Relaxed crystal structures

Co3GeSi2 (P6/mmm), relaxed in r2SCAN:
{"group": "P6/mmm", "cell": {"a": 4.861, "c": 3.687}, "sites": [["Co", "3f", 0.5, 0, 0], ["Ge", "1a", 0, 0, 0], ["Si", "2d", "1/3", "2/3", 0.5]]}

ScRh3Si2 (Imma), relaxed in r2SCAN:
{"group": "Imma", "cell": {"a": 7.089, "b": 9.389, "c": 5.476}, "sites": [["Sc", "4e", 0, 0.25, 0.6783], ["Rh", "4c", 0.25, 0.25, 0.25], ["Rh", "8f", 0.2895, 0, 0], ["Si", "8h", 0, 0.078, 0.1878]]}

Y3CuSi2 (Pnma), relaxed in r2SCAN:
{"group": "Pnma", "cell": {"a": 11.274, "b": 4.148, "c": 11.464}, "sites": [["Y", "4c", 0.061, 0.25, 0.1226], ["Y", "4c", 0.2085, 0.25, 0.8028], ["Y", "4c", 0.3784, 0.25, 0.0604], ["Cu", "4c", 0.1324, 0.25, 0.3628], ["Si", "4c", 0.3067, 0.25, 0.4924], ["Si", "4c", 0.4739, 0.25, 0.8161]]}

BaAu3Si2 (C2/m), relaxed in r2SCAN:
{"group": "C2/m", "cell": {"a": 12.61, "b": 4.697, "c": 4.835, "beta": 109.5}, "sites": [["Ba", "2a", 0, 0, 0], ["Au", "2d", 0, 0.5, 0.5], ["Au", "4i", 0.2463, 0, 0.6698], ["Si", "4i", 0.3043, 0, 0.2074]]}

BaAu3Si2 (Pnma), relaxed in r2SCAN:
{"group": "Pnma", "cell": {"a": 12.514, "b": 6.422, "c": 6.655}, "sites": [["Ba", "4c", 0.4062, 0.25, 0.9293], ["Au", "8d", 0.3599, 0.0283, 0.3907], ["Au", "4c", 0.157, 0.25, 0.3043], ["Si", "4c", 0.1919, 0.25, 0.6589], ["Si", "4c", 0.0247, 0.25, 0.05]]}
